Relaxed surfaces of Sc3Mo8N16 (R-3m)

Miller indices refer to the conventional cell with roughly a = 5.9 Å, c = 27.7 Å. A slab's termination, or an adsorbate's site, needn't be the most stable one. Unless it was free, the lattice is the bulk crystal's, which may come from another functional.

A (0001) slab with Mo8N16Sc2 beyond the crystal's formula (16 Mo, 32 N and 5 Sc atoms), relaxed in r2SCAN:
53
Lattice="5.873 0 0 -2.9365 5.0861 0 0 0 33.2219" pbc="T T F"
Sc 2.936 0.005 7.749
N 2.936 1.66 8.859
N -1.436 4.26 8.853
N 1.436 4.26 8.853
N 0 1.694 8.991
Mo 2.936 3.391 10.037
Mo 1.446 0.863 10.116
Mo 4.427 0.863 10.116
Mo 0 3.364 10.106
N 2.936 1.711 11.344
N -1.473 4.228 11.331
N 1.473 4.228 11.331
N 0 1.705 11.379
N 0 1.706 12.742
N 2.936 1.708 12.726
N -1.471 4.23 12.708
N 1.471 4.23 12.708
Mo 2.936 5.084 13.937
Mo -1.461 2.552 13.986
Mo 1.461 2.552 13.986
Mo 0 5.076 13.97
N 0 1.668 15.223
N -1.491 4.254 15.215
N 1.491 4.254 15.215
N 2.936 1.695 15.266
Sc 1.468 0.848 16.611
Sc 4.405 0.848 16.611
Sc 2.936 3.391 16.611
N 0 0.001 17.956
N 2.936 0.027 17.999
N 1.491 2.527 18.007
N 4.382 2.527 18.007
Mo -1.461 4.23 19.236
Mo 1.461 4.23 19.236
Mo 0 1.705 19.252
Mo 2.936 1.697 19.285
N -1.471 2.552 20.514
N 1.471 2.552 20.514
N 0 5.076 20.48
N 2.936 5.073 20.496
N 0 5.076 21.843
N -1.473 2.554 21.891
N 1.473 2.554 21.891
N 2.936 5.07 21.878
Mo 1.491 0.832 23.106
Mo 4.382 0.832 23.106
Mo 0 3.418 23.115
Mo 2.936 3.39 23.185
N 2.936 0.002 24.23
N 0 0.036 24.363
N -1.436 2.521 24.369
N 1.436 2.521 24.369
Sc 0 1.69 25.473

A (0001) slab with Mo16N32Sc2 beyond the crystal's formula (32 Mo, 64 N and 8 Sc atoms), relaxed in r2SCAN:
104
Lattice="5.873 0 0 0 10.1723 0 0 0 33.2219" pbc="T T F"
Sc 1.471 2.526 7.728
N 0.042 1.703 8.864
N 2.896 1.704 8.87
N 1.47 4.168 8.859
N 4.401 4.211 9.005
N 0.007 6.734 8.995
N 2.927 6.729 8.989
N 1.466 9.301 9.01
N 4.407 9.298 8.992
Mo 1.467 5.918 10.047
Mo 4.405 5.926 10.015
Mo 2.938 8.496 10.048
Mo 1.469 0.826 10.129
Mo 4.404 0.855 10.068
Mo 2.953 3.375 10.124
Mo 5.855 3.378 10.113
Mo 5.872 8.496 10.059
N 5.865 1.695 11.346
N 1.46 4.224 11.338
N 0.007 6.784 11.342
N 2.929 6.792 11.328
N 4.397 9.341 11.344
N 2.944 1.686 11.359
N 4.411 4.234 11.362
N 1.477 9.309 11.362
N 2.944 1.69 12.739
N 5.866 1.699 12.721
N 1.46 4.237 12.713
N 4.413 4.239 12.728
N 0.002 6.781 12.72
N 2.934 6.789 12.702
N 1.477 9.313 12.728
N 4.397 9.328 12.714
Mo 5.872 -0.001 13.937
Mo 2.935 5.089 13.931
Mo 1.459 2.548 13.981
Mo 4.415 2.548 13.988
Mo 0.001 5.077 13.981
Mo 1.478 7.632 13.98
Mo 4.395 7.635 13.972
Mo 2.938 10.16 13.987
N 0.001 1.666 15.221
N 1.493 4.254 15.215
N 4.38 4.255 15.218
N 2.937 6.754 15.211
N 1.444 9.335 15.221
N 4.429 9.335 15.217
N 2.936 1.694 15.271
N 5.872 6.783 15.263
Sc 1.469 0.846 16.614
Sc 4.405 0.847 16.614
Sc 2.936 3.391 16.611
Sc 1.468 5.935 16.608
Sc 4.404 5.936 16.608
Sc 0 8.477 16.611
N 2.936 0.027 18.011
N 1.493 2.526 18.004
N 4.38 2.527 18.007
N 2.937 5.087 17.951
N 5.872 5.115 18.001
N 1.444 7.618 18.005
N 4.429 7.618 18.001
N 0.001 10.171 17.959
Mo 5.872 1.704 19.241
Mo 1.458 4.234 19.234
Mo 4.414 4.233 19.241
Mo 2.935 6.794 19.235
Mo 1.478 9.319 19.25
Mo 4.395 9.322 19.242
Mo 2.938 1.693 19.291
Mo 0.001 6.782 19.285
N 5.871 0.001 20.502
N 1.46 2.543 20.494
N 4.413 2.544 20.509
N 0.007 5.082 20.501
N 2.929 5.092 20.483
N 1.476 7.626 20.508
N 4.396 7.64 20.494
N 2.938 10.164 20.52
N 1.462 2.548 21.86
N 4.413 2.558 21.884
N 0.008 5.086 21.876
N 2.929 5.096 21.863
N 1.476 7.613 21.878
N 4.396 7.645 21.86
N 2.944 10.162 21.894
N 5.866 10.17 21.88
Mo 0.018 3.404 23.109
Mo 2.92 3.407 23.098
Mo 4.404 5.956 23.093
Mo 1.468 0.856 23.207
Mo 4.406 0.864 23.175
Mo 1.469 5.927 23.154
Mo 0.001 8.458 23.162
Mo 2.935 8.458 23.174
N 5.866 0.048 24.227
N 2.946 0.052 24.233
N 1.472 2.57 24.217
N 1.466 7.656 24.23
N 4.407 7.652 24.212
N 4.403 2.614 24.363
N 2.977 5.078 24.352
N 5.831 5.078 24.358
Sc 4.402 4.255 25.494

A (0001) slab with Mo8N16 beyond the crystal's formula (16 Mo, 32 N and 3 Sc atoms), relaxed in r2SCAN:
51
Lattice="5.873 0 0 -2.9365 5.0861 0 0 0 30.5095" pbc="T T F"
N -1.465 2.545 7.647
N 1.465 2.545 7.647
N 0 5.082 7.647
N 0 0 7.653
Mo 0 1.694 8.7
Mo 2.936 1.695 8.687
Mo -1.469 4.239 8.7
Mo 1.469 4.239 8.7
N 0 0 10.001
N 2.936 0.009 9.986
N 1.476 2.538 9.986
N 4.397 2.538 9.986
N 0 0 11.377
N 2.936 0.01 11.358
N 1.477 2.538 11.358
N 4.396 2.538 11.358
Mo 1.478 0.854 12.624
Mo 4.395 0.854 12.624
Mo 0 3.391 12.573
Mo 2.936 3.379 12.624
N 0 0 13.911
N -1.443 2.557 13.859
N 1.443 2.557 13.859
N 0 5.057 13.859
Sc 0 1.695 15.255
Sc -1.468 4.238 15.255
Sc 1.468 4.238 15.255
N 0 3.391 16.598
N 1.443 0.833 16.651
N 4.43 0.833 16.651
N 2.936 3.42 16.651
Mo 0 0 17.936
Mo 2.936 0.012 17.886
Mo 1.478 2.537 17.886
Mo 4.395 2.537 17.886
N 0 3.391 19.133
N 1.477 0.853 19.152
N 4.396 0.853 19.152
N 2.936 3.381 19.152
N 1.476 0.852 20.524
N 4.397 0.852 20.524
N 0 3.391 20.508
N 2.936 3.381 20.524
Mo 0 1.697 21.81
Mo 2.936 1.695 21.823
Mo -1.467 4.238 21.81
Mo 1.467 4.238 21.81
N 1.465 0.846 22.863
N 4.408 0.846 22.863
N 0 3.391 22.856
N 2.936 3.395 22.863
